Relaxed structures from a DFT study of CH3CH2CHC adsorbed on Si-terminated hexagonal MoSi2(10-11)

They can include metastable forms and reference structures, such as a clean host or a free molecule. Learned potentials proposed many of the starting structures, and made any amorphous part.

A slab (C4H6Mo18Si42), relaxed in rev-vdW-DF2 with the first 27 atoms held:
70
Lattice="10.3614 0 0 -1.1248 10.3002 0 0 0 25" pbc="T T F"
Si 4.466 0.665 6
Si 9.451 2.389 6.018
Si 7.545 4.098 6
Si 2.169 5.822 6.018
Si 0.262 7.532 6
Si 5.248 9.255 6.018
Si 1.502 1.751 6.596
Si 4.58 5.184 6.596
Si 7.659 8.617 6.596
Si 7.383 1.099 7.139
Mo 5.476 2.832 7.148
Si 0.1 4.532 7.139
Mo 8.555 6.265 7.148
Si 3.179 7.965 7.139
Mo 1.273 9.699 7.148
Mo 9.818 0.487 7.717
Mo 2.536 3.92 7.717
Mo 5.614 7.354 7.717
Si 3.408 1.566 8.296
Mo 8.417 3.292 8.287
Si 6.487 4.999 8.296
Mo 1.134 6.726 8.287
Si -0.796 8.433 8.296
Mo 4.213 10.159 8.287
Si 0.491 2.657 8.839
Si 3.57 6.09 8.839
Si 6.649 9.524 8.839
Si 1.386 0.374 9.389
Si 6.351 2.099 9.417
Si 4.474 3.804 9.37
Si 9.44 5.536 9.429
Si 7.551 7.229 9.353
Si 2.139 9.001 9.414
Si 8.745 1.475 10.056
Si 1.461 4.904 10.113
Si 4.548 8.348 10.069
Mo 2.354 2.561 10.482
Mo 5.375 5.99 10.545
Mo 8.517 9.41 10.471
Si 4.286 0.813 10.6
Si 7.363 4.261 10.564
Si 0.08 7.653 10.659
Mo 2.52 7.056 11.028
Mo 6.713 0.172 11.155
Mo 9.792 3.601 11.211
Mo 5.279 3.032 11.613
Mo 8.316 6.484 11.599
Mo 1.073 9.92 11.632
Si 6.511 8.157 11.728
Si 0.2 1.149 11.779
Si 3.381 4.627 11.83
Si 7.679 2.381 12.232
Si 3.495 9.202 12.272
Si 0.255 5.771 12.381
Si 3.327 1.717 12.834
Si 1.317 3.026 12.835
Si 6.399 5.114 12.778
Si 9.331 8.587 12.845
Si 4.332 6.951 12.936
Si 7.558 10.234 12.87
C 2.744 5.949 13.004
C 1.499 6.113 13.834
H 1.355 7.194 14.038
H 1.63 4.292 15.011
H 9.586 5.031 15.13
C 1.38 5.359 15.158
C -0.009 5.488 15.777
H 2.152 5.753 15.844
H -0.284 6.545 15.917
H -0.056 4.993 16.757

A slab (C4H6Mo18Si42), relaxed in rev-vdW-DF2 with the first 27 atoms held:
70
Lattice="10.3614 0 0 -1.1248 10.3002 0 0 0 25" pbc="T T F"
Si 4.466 0.665 6
Si 9.451 2.389 6.018
Si 7.545 4.098 6
Si 2.169 5.822 6.018
Si 0.262 7.532 6
Si 5.248 9.255 6.018
Si 1.502 1.751 6.596
Si 4.58 5.184 6.596
Si 7.659 8.617 6.596
Si 7.383 1.099 7.139
Mo 5.476 2.832 7.148
Si 0.1 4.532 7.139
Mo 8.555 6.265 7.148
Si 3.179 7.965 7.139
Mo 1.273 9.699 7.148
Mo 9.818 0.487 7.717
Mo 2.536 3.92 7.717
Mo 5.614 7.354 7.717
Si 3.408 1.566 8.296
Mo 8.417 3.292 8.287
Si 6.487 4.999 8.296
Mo 1.134 6.726 8.287
Si -0.796 8.433 8.296
Mo 4.213 10.159 8.287
Si 0.491 2.657 8.839
Si 3.57 6.09 8.839
Si 6.649 9.524 8.839
Si 1.387 0.374 9.377
Si 6.367 2.092 9.426
Si 4.472 3.804 9.365
Si 9.436 5.535 9.428
Si 7.538 7.24 9.36
Si 2.159 8.972 9.423
Si 8.781 1.466 10.087
Si 1.488 4.91 10.056
Si 4.57 8.357 10.083
Mo 2.337 2.561 10.489
Mo 5.425 5.991 10.48
Mo 8.511 9.405 10.504
Si 4.286 0.845 10.585
Si 7.35 4.26 10.568
Si 0.069 7.674 10.573
Mo 6.72 0.205 11.2
Mo 9.781 3.635 11.165
Mo 2.516 7.074 11.161
Mo 5.251 3.058 11.607
Mo 8.292 6.432 11.619
Mo 1.068 9.926 11.602
Si 3.364 4.71 11.845
Si 6.464 8.15 11.823
Si 0.297 1.281 11.861
Si 7.679 2.442 12.222
Si 3.462 9.289 12.221
Si 0.404 5.872 12.327
Si 3.221 1.74 12.828
Si 6.191 5.137 12.798
Si 4.576 6.912 12.824
Si 1.483 3.462 12.857
Si -0.782 8.744 12.93
Si 7.696 10.263 12.858
C 9.569 6.894 13.413
C 8.539 6.332 14.19
H 9.183 4.277 14.33
H 7.806 7.029 14.622
C 8.71 5.046 14.962
H 7.727 4.649 15.267
H 0.221 5.637 15.916
C 9.576 5.299 16.206
H 9.676 4.376 16.795
H 9.131 6.071 16.852

A slab (C4H6Mo18Si42), relaxed in rev-vdW-DF2 with the first 27 atoms held:
70
Lattice="10.3614 0 0 -1.1248 10.3002 0 0 0 25" pbc="T T F"
Si 4.466 0.665 6
Si 9.451 2.389 6.018
Si 7.545 4.098 6
Si 2.169 5.822 6.018
Si 0.262 7.532 6
Si 5.248 9.255 6.018
Si 1.502 1.751 6.596
Si 4.58 5.184 6.596
Si 7.659 8.617 6.596
Si 7.383 1.099 7.139
Mo 5.476 2.832 7.148
Si 0.1 4.532 7.139
Mo 8.555 6.265 7.148
Si 3.179 7.965 7.139
Mo 1.273 9.699 7.148
Mo 9.818 0.487 7.717
Mo 2.536 3.92 7.717
Mo 5.614 7.354 7.717
Si 3.408 1.566 8.296
Mo 8.417 3.292 8.287
Si 6.487 4.999 8.296
Mo 1.134 6.726 8.287
Si -0.796 8.433 8.296
Mo 4.213 10.159 8.287
Si 0.491 2.657 8.839
Si 3.57 6.09 8.839
Si 6.649 9.524 8.839
Si 1.38 0.375 9.357
Si 6.362 2.106 9.423
Si 4.465 3.808 9.378
Si 9.446 5.525 9.427
Si 7.551 7.237 9.365
Si 2.153 8.969 9.428
Si 8.774 1.491 10.082
Si 1.498 4.902 10.092
Si 4.566 8.342 10.054
Mo 2.352 2.54 10.506
Mo 5.415 5.994 10.488
Mo 8.504 9.425 10.478
Si 4.269 0.813 10.573
Si 7.364 4.277 10.588
Si 0.066 7.693 10.568
Mo 6.718 0.207 11.156
Mo 9.8 3.64 11.204
Mo 2.496 7.073 11.172
Mo 5.272 3.055 11.604
Mo 8.327 6.491 11.607
Mo 1.005 9.869 11.617
Si 0.304 1.286 11.816
Si 6.435 8.139 11.847
Si 3.38 4.717 11.861
Si 7.665 2.419 12.223
Si 0.398 5.885 12.233
Si 3.481 9.307 12.301
Si 8.773 0.042 12.817
Si 6.294 5.175 12.831
Si 9.269 8.566 12.795
Si 1.555 3.402 12.853
Si 4.553 6.897 12.861
Si 3.43 1.865 12.956
C 3.416 0.005 13.412
C 1.3 9.656 14.171
H 1.445 8.58 14.349
H 1.257 1.037 14.851
C 1.592 0.054 15.217
H -0.439 9.768 15.435
H 3.293 0.87 16.318
C 2.417 0.23 16.501
H 1.654 9.562 16.878
H 1.807 0.695 17.288

A slab (C4H6Mo18Si42), relaxed in rev-vdW-DF2 with the first 27 atoms held:
70
Lattice="10.3614 0 0 -1.1248 10.3002 0 0 0 25" pbc="T T F"
Si 4.466 0.665 6
Si 9.451 2.389 6.018
Si 7.545 4.098 6
Si 2.169 5.822 6.018
Si 0.262 7.532 6
Si 5.248 9.255 6.018
Si 1.502 1.751 6.596
Si 4.58 5.184 6.596
Si 7.659 8.617 6.596
Si 7.383 1.099 7.139
Mo 5.476 2.832 7.148
Si 0.1 4.532 7.139
Mo 8.555 6.265 7.148
Si 3.179 7.965 7.139
Mo 1.273 9.699 7.148
Mo 9.818 0.487 7.717
Mo 2.536 3.92 7.717
Mo 5.614 7.354 7.717
Si 3.408 1.566 8.296
Mo 8.417 3.292 8.287
Si 6.487 4.999 8.296
Mo 1.134 6.726 8.287
Si -0.796 8.433 8.296
Mo 4.213 10.159 8.287
Si 0.491 2.657 8.839
Si 3.57 6.09 8.839
Si 6.649 9.524 8.839
Si 1.416 0.351 9.355
Si 6.355 2.11 9.426
Si 4.467 3.804 9.385
Si 9.437 5.577 9.422
Si 7.537 7.236 9.388
Si 2.162 8.94 9.422
Si 8.73 1.449 10.007
Si 1.464 4.909 10.078
Si 4.568 8.335 10.068
Si 4.306 0.819 10.53
Mo 5.437 5.98 10.475
Mo 8.503 9.43 10.48
Mo 2.301 2.552 10.598
Si 7.346 4.262 10.609
Si 0.082 7.692 10.621
Mo 9.75 3.605 11.018
Mo 6.739 0.162 11.197
Mo 2.518 7.034 11.18
Si 0.304 1.22 11.621
Mo 5.295 3.05 11.639
Mo 8.352 6.514 11.638
Mo 1.083 9.891 11.622
Si 3.408 4.677 11.822
Si 6.442 8.107 11.81
Si 3.495 9.229 12.223
Si 7.705 2.347 12.251
Si 0.368 5.777 12.285
Si 3.512 1.539 12.752
Si 6.324 5.194 12.842
Si 4.532 6.816 12.838
Si 9.388 8.671 12.838
Si 8.724 0.033 12.854
Si 1.236 3.594 12.877
C 9.504 2.047 12.956
C -0.005 2.603 14.084
H 9.178 4.37 14.511
H 0.509 1.795 14.633
C 9.642 3.535 15.065
H 7.79 2.381 15.23
H 0.028 3.982 15.741
C 8.573 2.804 15.881
H 9.009 1.978 16.463
H 8.078 3.494 16.58

A slab (C4H6Mo18Si42), relaxed in rev-vdW-DF2 with the first 27 atoms held:
70
Lattice="10.3614 0 0 -1.1248 10.3002 0 0 0 25" pbc="T T F"
Si 4.466 0.665 6
Si 9.451 2.389 6.018
Si 7.545 4.098 6
Si 2.169 5.822 6.018
Si 0.262 7.532 6
Si 5.248 9.255 6.018
Si 1.502 1.751 6.596
Si 4.58 5.184 6.596
Si 7.659 8.617 6.596
Si 7.383 1.099 7.139
Mo 5.476 2.832 7.148
Si 0.1 4.532 7.139
Mo 8.555 6.265 7.148
Si 3.179 7.965 7.139
Mo 1.273 9.699 7.148
Mo 9.818 0.487 7.717
Mo 2.536 3.92 7.717
Mo 5.614 7.354 7.717
Si 3.408 1.566 8.296
Mo 8.417 3.292 8.287
Si 6.487 4.999 8.296
Mo 1.134 6.726 8.287
Si -0.796 8.433 8.296
Mo 4.213 10.159 8.287
Si 0.491 2.657 8.839
Si 3.57 6.09 8.839
Si 6.649 9.524 8.839
Si 1.392 0.359 9.355
Si 6.342 2.134 9.414
Si 4.465 3.808 9.388
Si 9.43 5.532 9.415
Si 7.554 7.238 9.367
Si 2.159 8.967 9.431
Si 1.459 4.909 10.05
Si 8.748 1.477 10.07
Si 4.541 8.341 10.12
Mo 2.357 2.542 10.468
Mo 5.435 5.995 10.483
Mo 8.454 9.421 10.546
Si 7.368 4.246 10.592
Si 0.087 7.692 10.561
Si 4.28 0.785 10.657
Mo 6.71 0.201 11.041
Mo 9.792 3.601 11.151
Mo 2.513 7.03 11.207
Mo 5.275 3.063 11.633
Mo 8.369 6.461 11.607
Mo 1.038 9.917 11.603
Si 0.353 1.285 11.727
Si 3.26 4.576 11.772
Si 6.475 8.055 11.81
Si 0.405 5.807 12.23
Si 7.702 2.337 12.267
Si 3.345 9.21 12.399
Si 3.174 1.736 12.831
Si 6.428 5.156 12.826
Si 4.382 6.414 12.85
Si -0.866 8.534 12.771
Si 8.51 0.076 12.942
Si 1.387 3.364 12.872
C 5.822 9.335 13.003
C 4.603 9.343 13.891
H 5.588 1.171 14.32
H 4.523 8.41 14.487
C 5.623 0.215 14.868
H 3.477 0.06 15.248
H 6.558 0.234 15.46
C 4.426 0.088 15.807
H 3.363 9.463 16.4
H 4.378 0.937 16.504
